Relaxed surfaces of GeTe (Cmc21)

Miller indices refer to the conventional cell with roughly a = 6.0 Å, b = 6.1 Å, c = 6.1 Å. A slab's termination, or an adsorbate's site, needn't be the most stable one. Unless it was free, the lattice is the bulk crystal's, which may come from another functional.

A (100) slab (10 Ge and 10 Te atoms), relaxed in r2SCAN+D4:
20
Lattice="6.0972 0 0 0 6.1279 0 0 0 26.2862" pbc="T T F"
Te 1.586 2.771 7.179
Te 4.512 5.835 7.179
Ge 1.767 0.031 7.372
Ge 4.33 3.095 7.372
Ge 1.349 3.052 9.995
Ge 4.748 6.116 9.995
Te 4.603 2.8 10.119
Te 1.494 5.864 10.119
Ge 1.803 0.067 13.143
Te 1.577 2.789 13.143
Ge 4.294 3.131 13.143
Te 4.521 5.853 13.143
Te 4.603 2.8 16.167
Te 1.494 5.864 16.167
Ge 1.349 3.052 16.291
Ge 4.748 6.116 16.291
Ge 1.767 0.031 18.914
Ge 4.33 3.095 18.914
Te 1.586 2.771 19.107
Te 4.512 5.835 19.107

A (110) slab (8 Ge and 8 Te atoms), relaxed in r2SCAN+D4:
16
Lattice="4.2817 0 0 0 6.1279 0 0 0 29.1874" pbc="T T F"
Te 3.141 5.827 7.057
Ge 3.147 3.098 7.339
Ge 0.999 6.075 8.853
Te 1.009 2.799 9.125
Te 3.149 5.87 11.395
Ge 3.153 3.108 11.644
Ge 1.006 0.029 13.222
Te 1.013 2.811 13.472
Te 3.149 5.875 15.715
Ge 3.156 3.093 15.965
Ge 1.01 0.044 17.543
Te 1.014 2.806 17.792
Te 3.154 5.863 20.062
Ge 3.164 3.011 20.334
Ge 1.016 0.034 21.848
Te 1.022 2.763 22.13
